Relaxed structures from a DFT study of interstitial Cu at the antiphase boundary on (110) in SiC (F-43m)

They can include metastable forms and reference structures, such as a clean host or a free molecule. Learned potentials proposed many of the starting structures, and made any amorphous part.

A guest at one site (C176CuSi176, charge +1), relaxed in r2SCAN:
353
Lattice="6.1609 -8.7129 0 6.1609 8.7129 0 0 0 34.0665" pbc="T T T"
Si 4.621 -6.327 0.68
Si 7.701 -6.327 0.681
C 6.161 -5.238 0.685
Si 1.54 -1.971 0.68
Si 4.621 -1.971 0.68
Si 7.701 -1.97 0.68
Si 10.782 -1.971 0.68
C 3.08 -0.882 0.685
C 6.161 -0.882 0.685
C 9.241 -0.882 0.685
Si 4.621 2.386 0.68
Si 7.701 2.386 0.68
C 3.08 3.475 0.685
C 6.161 3.475 0.684
C 9.241 3.475 0.684
C 6.161 7.831 0.685
Si 6.161 -8.503 2.228
Si 3.08 -4.146 2.228
Si 6.161 -4.146 2.228
Si 9.241 -4.146 2.228
C 4.621 -3.059 2.211
C 7.701 -3.059 2.211
Si 3.08 0.21 2.228
Si 6.161 0.21 2.228
Si 9.241 0.21 2.228
C 1.54 1.297 2.211
C 4.621 1.297 2.21
C 7.701 1.297 2.21
C 10.782 1.297 2.21
Si 6.161 4.566 2.228
C 4.621 5.653 2.211
C 7.701 5.653 2.21
Si 4.621 -6.326 3.742
Si 7.701 -6.326 3.742
Si 1.54 -1.97 3.742
Si 4.621 -1.97 3.742
Si 7.701 -1.97 3.742
Si 10.782 -1.97 3.742
Si 4.621 2.387 3.742
Si 7.701 2.387 3.742
C 6.161 -5.24 3.778
C 3.08 -0.884 3.778
C 6.161 -0.884 3.778
C 9.241 -0.884 3.778
C 3.08 3.473 3.778
C 6.161 3.473 3.778
C 9.241 3.473 3.778
C 6.161 7.829 3.778
Si 6.161 -8.5 5.327
Si 3.08 -4.143 5.327
Si 6.161 -4.143 5.327
Si 9.241 -4.143 5.327
C 4.621 -3.062 5.254
C 7.701 -3.062 5.254
Si 3.08 0.213 5.327
Si 6.161 0.213 5.327
Si 9.241 0.213 5.327
C 1.54 1.294 5.253
C 4.621 1.294 5.254
C 7.701 1.294 5.254
C 10.782 1.294 5.254
Si 6.161 4.57 5.327
C 4.621 5.65 5.254
C 7.701 5.65 5.254
Si 4.621 -6.336 6.775
Si 7.701 -6.336 6.774
Si 1.54 -1.98 6.775
Si 4.621 -1.98 6.774
Si 7.701 -1.98 6.775
Si 10.782 -1.98 6.774
Si 4.62 2.376 6.775
Si 7.701 2.376 6.775
C 6.161 -5.244 6.906
C 3.08 -0.888 6.906
C 6.161 -0.887 6.907
C 9.241 -0.887 6.907
C 3.08 3.469 6.906
C 6.161 3.469 6.907
C 9.241 3.469 6.907
C 6.161 7.825 6.906
C 6.161 -4.556 8.39
C 3.08 -0.2 8.391
C 6.161 -0.2 8.391
C 9.241 -0.2 8.391
C 3.08 4.156 8.39
C 6.161 4.156 8.392
C 9.241 4.156 8.392
C 6.161 8.513 8.391
Si 4.621 -3.463 8.518
Si 7.701 -3.463 8.518
Si 1.54 0.893 8.517
Si 4.621 0.893 8.518
Si 7.701 0.894 8.519
Si 10.782 0.893 8.518
Si 4.621 5.25 8.518
Si 7.701 5.25 8.519
Si 6.161 -5.657 9.964
C 4.621 -2.381 10.044
C 7.701 -2.38 10.044
Si 3.08 -1.301 9.965
Si 6.161 -1.3 9.966
Si 9.241 -1.3 9.966
C 1.54 1.976 10.042
C 4.621 1.976 10.044
C 7.701 1.976 10.045
C 10.782 1.976 10.044
Si 3.08 3.056 9.964
Si 6.161 3.056 9.966
Si 9.241 3.056 9.966
C 4.621 6.332 10.044
C 7.701 6.332 10.045
Si 6.161 7.412 9.965
C 6.161 -4.559 11.518
C 3.08 -0.204 11.519
C 6.161 -0.203 11.521
C 9.241 -0.203 11.521
Si 1.54 0.882 11.548
C 3.08 4.154 11.518
C 6.161 4.153 11.522
C 9.241 4.153 11.522
C 6.161 8.509 11.519
Si 4.62 -3.473 11.551
Si 7.701 -3.473 11.55
Si 4.621 0.883 11.551
Si 7.701 0.883 11.553
Si 10.781 0.883 11.551
Si 4.621 5.239 11.551
Si 7.701 5.239 11.552
Si 6.161 -5.653 13.06
C 4.621 -2.384 13.088
C 7.701 -2.383 13.088
Si 3.08 -1.297 13.064
Si 6.161 -1.296 13.066
Si 9.241 -1.296 13.066
C 1.54 1.973 13.083
C 4.621 1.973 13.088
C 7.701 1.973 13.09
C 10.781 1.973 13.088
Si 3.08 3.059 13.06
Si 6.161 3.06 13.067
Si 9.241 3.06 13.067
C 4.62 6.329 13.088
C 7.701 6.329 13.089
Si 6.161 7.416 13.064
C 6.161 -4.56 14.607
Si 4.62 -3.472 14.613
Si 7.701 -3.472 14.612
C 3.08 -0.205 14.612
C 6.161 -0.205 14.615
C 9.241 -0.205 14.615
Si 1.54 0.883 14.606
Si 4.621 0.884 14.614
Si 7.701 0.885 14.617
Si 10.781 0.884 14.614
C 3.08 4.152 14.607
C 6.161 4.151 14.617
C 9.241 4.151 14.616
Si 4.621 5.24 14.613
Si 7.701 5.24 14.616
C 6.161 8.508 14.612
Si 6.16 -5.654 16.134
Si 3.081 -1.298 16.146
C 1.54 1.972 16.148
Si 3.081 3.059 16.134
Si 6.16 7.415 16.146
C 4.62 -2.382 16.154
C 7.701 -2.385 16.158
Si 6.161 -1.295 16.15
Si 9.241 -1.295 16.15
C 4.62 1.974 16.158
C 7.701 1.974 16.162
C 10.782 1.974 16.158
Si 6.162 3.063 16.154
Si 9.24 3.063 16.154
C 4.621 6.331 16.155
C 7.701 6.328 16.159
C 6.155 -4.548 17.679
Si 4.61 -3.461 17.686
Si 7.701 -3.465 17.688
C 3.084 -0.21 17.697
C 6.162 -0.204 17.7
C 9.24 -0.204 17.7
Si 1.54 0.863 17.659
Si 4.626 0.876 17.681
Si 7.701 0.888 17.693
Si 10.776 0.876 17.681
C 3.086 4.164 17.679
C 6.162 4.153 17.707
C 9.241 4.153 17.707
Si 7.701 5.244 17.693
Si 4.631 5.252 17.686
C 6.157 8.503 17.697
Si 6.077 -5.654 19.161
C 4.619 -2.38 19.231
C 7.701 -2.358 19.218
Si 3.082 -1.3 19.237
Si 6.151 -1.281 19.243
Si 9.251 -1.281 19.243
C 1.54 1.921 19.175
C 4.647 1.958 19.23
C 7.701 1.97 19.238
C 10.756 1.958 19.23
Si 3.165 3.059 19.161
C 4.622 6.333 19.231
C 7.701 6.331 19.235
Si 6.159 7.412 19.237
Si 6.176 3.066 19.251
Si 9.227 3.066 19.251
Cu 7.701 -5.636 20.774
C 6.099 -4.506 20.822
Si 4.59 -3.448 20.775
Si 7.701 -3.343 20.778
C 3.099 -0.225 20.811
C 6.161 -0.203 20.81
C 9.241 -0.203 20.81
Si 1.54 0.769 20.777
Si 4.625 0.883 20.775
Si 7.701 0.887 20.775
Si 10.777 0.883 20.775
C 3.142 4.207 20.822
C 6.168 4.156 20.81
C 9.234 4.156 20.81
Si 7.701 5.247 20.775
Si 4.651 5.265 20.775
C 6.142 8.488 20.811
C 4.619 -2.376 22.299
C 7.701 -2.351 22.32
C 4.643 1.963 22.298
C 7.701 1.973 22.291
C 10.76 1.963 22.298
C 4.623 6.337 22.299
C 7.701 6.333 22.294
Si 3.082 -1.304 22.383
Si 6.151 -1.282 22.379
Si 9.251 -1.282 22.379
C 1.54 1.927 22.362
Si 6.174 3.062 22.369
Si 9.228 3.062 22.369
Si 6.159 7.409 22.383
Si 6.083 -5.655 22.46
Si 3.158 3.058 22.46
Si 7.701 -3.455 23.835
Si 4.609 -3.449 23.833
Si 4.624 0.891 23.838
Si 7.701 0.9 23.827
Si 10.779 0.891 23.838
Si 4.633 5.264 23.833
Si 7.701 5.254 23.826
Si 1.54 0.873 23.869
C 6.162 4.157 23.95
C 9.24 4.157 23.95
C 6.154 -4.543 23.983
C 3.083 -0.205 23.96
C 6.161 -0.195 23.959
C 9.241 -0.195 23.959
C 3.087 4.169 23.983
C 6.158 8.507 23.96
C 3.08 -0.889 25.448
C 6.161 -0.888 25.442
C 9.241 -0.888 25.442
C 6.161 3.471 25.437
C 9.242 3.471 25.437
C 6.161 7.824 25.448
C 6.161 -5.24 25.456
C 3.08 3.473 25.456
Si 4.621 -6.334 25.582
Si 7.701 -6.335 25.593
Si 1.54 -1.983 25.579
Si 4.62 -1.977 25.583
Si 7.701 -1.978 25.582
Si 10.783 -1.977 25.583
Si 4.621 2.379 25.582
Si 7.701 2.379 25.574
Si 6.161 -8.499 27.032
Si 3.081 -4.143 27.027
Si 6.161 -4.14 27.037
Si 9.241 -4.14 27.037
Si 3.08 0.214 27.032
Si 6.162 0.214 27.028
Si 9.241 0.214 27.028
Si 6.161 4.57 27.027
C 4.621 -3.062 27.097
C 7.701 -3.06 27.099
C 1.54 1.295 27.105
C 4.621 1.295 27.096
C 7.701 1.296 27.093
C 10.781 1.295 27.096
C 7.701 5.65 27.096
C 4.62 5.651 27.097
Si 4.62 -6.326 28.615
Si 7.701 -6.326 28.621
C 6.161 -5.24 28.577
Si 1.54 -1.97 28.614
Si 4.621 -1.969 28.615
Si 7.701 -1.968 28.616
Si 10.782 -1.969 28.615
C 3.08 -0.884 28.574
C 6.161 -0.883 28.573
C 9.242 -0.883 28.573
Si 4.621 2.387 28.615
Si 7.701 2.387 28.612
C 3.08 3.473 28.577
C 6.161 3.473 28.571
C 9.242 3.473 28.571
C 6.161 7.829 28.574
Si 6.161 -8.503 30.13
Si 3.08 -4.146 30.128
Si 6.161 -4.146 30.132
Si 9.241 -4.146 30.132
C 4.621 -3.059 30.141
C 7.701 -3.059 30.141
Si 3.08 0.21 30.13
Si 6.161 0.211 30.129
Si 9.241 0.211 30.129
C 1.54 1.297 30.144
C 4.62 1.297 30.14
C 7.701 1.298 30.139
C 10.782 1.297 30.14
Si 6.161 4.567 30.128
C 4.621 5.654 30.141
C 7.701 5.653 30.14
Si 4.621 -6.327 31.677
Si 7.701 -6.327 31.679
C 6.161 -5.238 31.668
Si 1.54 -1.971 31.677
Si 4.621 -1.97 31.678
Si 7.701 -1.97 31.678
Si 10.782 -1.97 31.678
C 3.08 -0.882 31.667
C 6.161 -0.881 31.666
C 9.241 -0.881 31.666
Si 4.621 2.386 31.677
Si 7.701 2.386 31.676
C 3.08 3.475 31.668
C 6.161 3.475 31.666
C 9.241 3.475 31.666
C 6.161 7.831 31.667
Si 6.161 -8.504 33.212
Si 3.08 -4.147 33.212
Si 6.161 -4.147 33.213
Si 9.241 -4.147 33.213
C 4.621 -3.059 33.209
C 7.701 -3.059 33.209
Si 3.08 0.209 33.212
Si 6.161 0.209 33.212
Si 9.241 0.209 33.212
C 1.54 1.297 33.21
C 4.621 1.297 33.209
C 7.701 1.297 33.208
C 10.782 1.297 33.209
Si 6.161 4.566 33.212
C 4.621 5.654 33.209
C 7.701 5.653 33.209

A guest at one site (C176CuSi176, charge +1), relaxed in r2SCAN:
353
Lattice="6.1609 -8.7129 0 6.1609 8.7129 0 0 0 34.0665" pbc="T T T"
Si 4.619 -6.329 0.636
Si 7.702 -6.329 0.636
Si 4.621 -1.972 0.647
Si 7.701 -1.972 0.647
C 6.161 -5.241 0.657
Si 1.54 -1.974 0.65
Si 10.782 -1.974 0.65
C 3.081 -0.887 0.661
C 6.161 -0.884 0.666
C 9.24 -0.887 0.661
Si 4.622 2.382 0.654
Si 7.7 2.382 0.654
C 3.08 3.471 0.665
C 6.161 3.471 0.668
C 9.241 3.471 0.665
C 6.161 7.829 0.664
Si 6.161 -8.511 2.199
Si 3.075 -4.142 2.195
Si 6.161 -4.132 2.177
Si 9.246 -4.142 2.195
C 4.618 -3.058 2.189
C 7.703 -3.058 2.189
Si 3.091 0.196 2.199
Si 6.161 0.205 2.206
Si 9.231 0.196 2.199
C 1.547 1.281 2.17
C 4.621 1.294 2.197
C 7.7 1.294 2.197
C 10.774 1.281 2.17
Si 6.161 4.561 2.206
C 4.622 5.651 2.19
C 7.7 5.651 2.19
Si 4.537 -6.334 3.651
Si 7.784 -6.334 3.651
C 6.161 -5.205 3.703
Si 1.549 -1.984 3.721
Si 4.62 -1.968 3.716
Si 7.702 -1.968 3.716
Si 10.773 -1.984 3.721
Si 4.635 2.378 3.73
Si 7.687 2.378 3.73
C 6.161 7.806 3.748
C 3.083 -0.889 3.762
C 6.161 -0.887 3.766
C 9.238 -0.889 3.762
C 3.104 3.484 3.762
C 6.161 3.473 3.769
C 9.217 3.484 3.762
C 4.601 -3.041 5.248
C 7.72 -3.041 5.248
C 1.608 1.248 5.248
C 10.713 1.248 5.248
C 4.622 5.652 5.247
C 7.699 5.652 5.247
Si 6.161 -8.63 5.329
Cu 6.161 -6.341 5.303
Si 3.072 -4.14 5.321
Si 9.249 -4.14 5.321
Si 6.161 -4.031 5.343
Si 3.114 0.184 5.327
Si 6.161 0.205 5.324
Si 9.208 0.184 5.327
C 4.628 1.291 5.251
C 7.693 1.291 5.251
Si 6.161 4.565 5.323
Si 1.552 -2.001 6.789
Si 4.62 -1.982 6.795
Si 7.701 -1.982 6.795
Si 10.769 -2.001 6.789
Si 4.637 2.37 6.782
Si 7.684 2.37 6.782
Si 4.52 -6.337 6.868
Si 7.801 -6.337 6.868
C 3.083 -0.896 6.919
C 6.161 -0.89 6.91
C 9.238 -0.895 6.919
C 3.116 3.492 6.914
C 6.161 3.471 6.909
C 9.206 3.492 6.914
C 6.161 7.791 6.931
C 6.161 -5.188 6.977
C 3.085 -0.209 8.405
C 6.161 -0.204 8.399
C 9.236 -0.209 8.405
C 3.083 4.161 8.41
C 6.161 4.154 8.399
C 9.238 4.161 8.41
C 6.161 8.512 8.393
C 6.161 -4.544 8.452
Si 4.622 0.89 8.536
Si 7.699 0.89 8.536
Si 4.623 5.246 8.543
Si 7.699 5.246 8.543
Si 4.618 -3.458 8.551
Si 7.704 -3.458 8.551
Si 1.547 0.872 8.562
Si 10.774 0.872 8.562
Si 6.161 -5.662 10.012
Si 3.082 -1.303 9.996
Si 6.161 -1.3 9.991
Si 9.24 -1.303 9.996
Si 3.083 3.053 9.994
Si 6.161 3.054 9.987
Si 9.239 3.053 9.994
Si 6.161 7.41 9.996
C 4.619 -2.38 10.065
C 7.702 -2.38 10.065
C 1.54 1.969 10.066
C 4.621 1.971 10.055
C 7.7 1.971 10.055
C 10.781 1.969 10.066
C 4.622 6.332 10.057
C 7.699 6.332 10.057
C 6.161 -4.562 11.546
C 3.08 -0.205 11.538
C 6.161 -0.204 11.535
C 9.241 -0.205 11.538
C 3.08 4.151 11.535
C 6.161 4.15 11.532
C 9.241 4.151 11.535
C 6.161 8.508 11.537
Si 4.62 -3.475 11.581
Si 7.701 -3.475 11.581
Si 1.541 0.879 11.586
Si 4.621 0.881 11.577
Si 7.701 0.881 11.577
Si 10.781 0.88 11.586
Si 4.621 5.238 11.577
Si 7.7 5.238 11.577
Si 6.161 -5.655 13.1
C 4.621 -2.386 13.105
C 7.701 -2.386 13.105
Si 3.081 -1.299 13.094
Si 6.161 -1.299 13.093
Si 9.241 -1.299 13.094
C 1.54 1.971 13.107
C 4.62 1.971 13.102
C 7.701 1.971 13.102
C 10.781 1.971 13.107
Si 3.081 3.058 13.094
Si 6.161 3.057 13.091
Si 9.241 3.058 13.094
C 4.62 6.326 13.103
C 7.701 6.326 13.103
Si 6.161 7.412 13.095
C 6.161 -4.563 14.634
Si 4.62 -3.475 14.643
Si 7.701 -3.475 14.643
C 3.08 -0.207 14.63
C 6.161 -0.207 14.629
C 9.241 -0.207 14.63
Si 1.54 0.881 14.644
Si 4.62 0.882 14.641
Si 7.701 0.882 14.641
Si 10.781 0.881 14.644
C 3.08 4.149 14.63
C 6.161 4.149 14.628
C 9.241 4.149 14.63
Si 4.62 5.238 14.641
Si 7.701 5.238 14.641
C 6.161 8.505 14.63
Si 6.161 -5.655 16.179
C 4.62 -2.386 16.173
C 7.701 -2.386 16.173
Si 3.08 -1.298 16.177
Si 6.161 -1.298 16.177
Si 9.241 -1.298 16.177
C 1.54 1.97 16.174
C 4.62 1.97 16.172
C 7.701 1.97 16.172
C 10.781 1.97 16.174
Si 3.08 3.058 16.177
Si 6.161 3.058 16.176
Si 9.241 3.058 16.177
C 4.62 6.327 16.172
C 7.701 6.327 16.172
Si 6.161 7.414 16.177
C 6.161 -4.564 17.717
Si 4.62 -3.475 17.712
Si 7.701 -3.475 17.712
C 3.08 -0.207 17.715
C 6.161 -0.207 17.715
C 9.241 -0.207 17.715
Si 1.54 0.881 17.712
Si 4.62 0.882 17.711
Si 7.701 0.882 17.711
Si 10.781 0.881 17.712
C 3.08 4.149 17.715
C 6.161 4.149 17.714
C 9.241 4.149 17.715
Si 4.62 5.238 17.711
Si 7.701 5.238 17.711
C 6.161 8.505 17.715
C 4.62 -2.386 19.241
C 7.701 -2.386 19.241
C 1.54 1.97 19.241
C 4.62 1.97 19.241
C 7.701 1.97 19.241
C 10.781 1.97 19.241
C 4.62 6.327 19.241
C 7.701 6.327 19.241
Si 6.161 -5.656 19.261
Si 3.08 -1.299 19.26
Si 6.161 -1.299 19.26
Si 9.241 -1.299 19.26
Si 3.08 3.057 19.26
Si 6.161 3.057 19.259
Si 9.241 3.057 19.26
Si 6.161 7.414 19.26
C 6.161 -4.562 20.809
Si 4.62 -3.476 20.774
Si 7.701 -3.476 20.774
C 3.08 -0.205 20.808
C 6.161 -0.205 20.808
C 9.241 -0.205 20.808
Si 1.54 0.881 20.774
Si 4.62 0.881 20.773
Si 7.701 0.881 20.773
Si 10.781 0.881 20.774
C 3.08 4.151 20.808
C 6.161 4.151 20.808
C 9.241 4.151 20.808
Si 4.62 5.237 20.773
Si 7.701 5.237 20.773
C 6.161 8.507 20.808
C 4.62 -2.383 22.284
C 7.701 -2.383 22.284
C 1.54 1.973 22.284
C 4.62 1.973 22.284
C 7.701 1.973 22.284
C 10.781 1.973 22.284
C 4.62 6.33 22.284
C 7.701 6.33 22.284
Si 6.161 -5.659 22.359
Si 3.08 -1.302 22.359
Si 6.161 -1.302 22.359
Si 9.241 -1.302 22.359
Si 3.08 3.054 22.359
Si 6.161 3.054 22.359
Si 9.241 3.054 22.359
Si 6.161 7.41 22.359
Si 4.62 -3.465 23.806
Si 7.701 -3.465 23.806
Si 1.54 0.891 23.806
Si 4.62 0.891 23.806
Si 7.701 0.891 23.806
Si 10.781 0.891 23.806
Si 4.62 5.247 23.806
Si 7.701 5.247 23.806
C 6.161 -4.558 23.937
C 3.08 -0.202 23.937
C 6.161 -0.202 23.937
C 9.241 -0.202 23.937
C 3.08 4.155 23.937
C 6.161 4.155 23.938
C 9.241 4.155 23.937
C 6.161 8.511 23.937
C 6.161 -5.246 25.421
C 3.08 -0.889 25.422
C 6.161 -0.889 25.422
C 9.241 -0.889 25.422
C 3.08 3.467 25.422
C 6.161 3.467 25.422
C 9.241 3.467 25.422
C 6.161 7.823 25.422
Si 4.62 -6.339 25.55
Si 7.701 -6.339 25.55
Si 4.62 -1.983 25.55
Si 7.701 -1.983 25.55
Si 1.54 -1.983 25.55
Si 10.781 -1.983 25.55
Si 4.62 2.374 25.55
Si 7.701 2.374 25.55
Si 6.161 -8.502 26.997
Si 3.08 -4.145 26.997
Si 6.161 -4.145 26.997
Si 9.241 -4.145 26.997
Si 3.08 0.211 26.997
Si 6.161 0.211 26.998
Si 9.241 0.211 26.997
Si 6.161 4.567 26.998
C 4.62 -3.065 27.075
C 7.701 -3.065 27.075
C 1.54 1.291 27.074
C 4.62 1.292 27.076
C 7.701 1.292 27.076
C 10.781 1.291 27.074
C 4.62 5.648 27.075
C 7.701 5.648 27.075
C 6.161 -5.243 28.55
Si 4.62 -6.329 28.582
Si 7.701 -6.329 28.582
Si 1.54 -1.972 28.583
Si 4.62 -1.972 28.583
Si 7.701 -1.972 28.583
Si 10.781 -1.972 28.583
C 3.08 -0.886 28.551
C 6.161 -0.886 28.552
C 9.241 -0.886 28.551
Si 4.62 2.384 28.584
Si 7.701 2.384 28.584
C 3.08 3.47 28.551
C 6.161 3.47 28.552
C 9.241 3.47 28.551
C 6.161 7.826 28.551
Si 6.161 -8.506 30.096
Si 3.08 -4.149 30.097
Si 6.161 -4.149 30.094
Si 9.241 -4.149 30.097
C 4.62 -3.062 30.118
C 7.701 -3.062 30.118
Si 3.08 0.207 30.096
Si 6.161 0.208 30.098
Si 9.241 0.207 30.096
C 1.54 1.294 30.117
C 4.62 1.295 30.12
C 7.701 1.295 30.12
C 10.781 1.294 30.117
Si 6.161 4.564 30.098
C 4.62 5.651 30.119
C 7.701 5.651 30.119
Si 4.62 -6.33 31.641
Si 7.701 -6.33 31.641
C 6.161 -5.241 31.641
Si 1.54 -1.974 31.646
Si 4.62 -1.973 31.645
Si 7.701 -1.973 31.645
Si 10.781 -1.974 31.646
C 3.08 -0.885 31.644
C 6.161 -0.884 31.646
C 9.241 -0.885 31.644
Si 4.621 2.383 31.647
Si 7.701 2.383 31.647
C 3.08 3.472 31.645
C 6.161 3.472 31.647
C 9.241 3.472 31.645
C 6.161 7.828 31.644
Si 6.161 -8.507 33.178
Si 3.08 -4.15 33.18
Si 6.161 -4.149 33.173
Si 9.241 -4.15 33.18
C 4.621 -3.063 33.186
C 7.701 -3.063 33.186
Si 3.081 0.206 33.179
Si 6.161 0.207 33.183
Si 9.24 0.206 33.179
C 1.54 1.293 33.181
C 4.62 1.295 33.19
C 7.701 1.295 33.19
C 10.781 1.293 33.181
Si 6.161 4.562 33.183
C 4.621 5.65 33.189
C 7.7 5.65 33.189
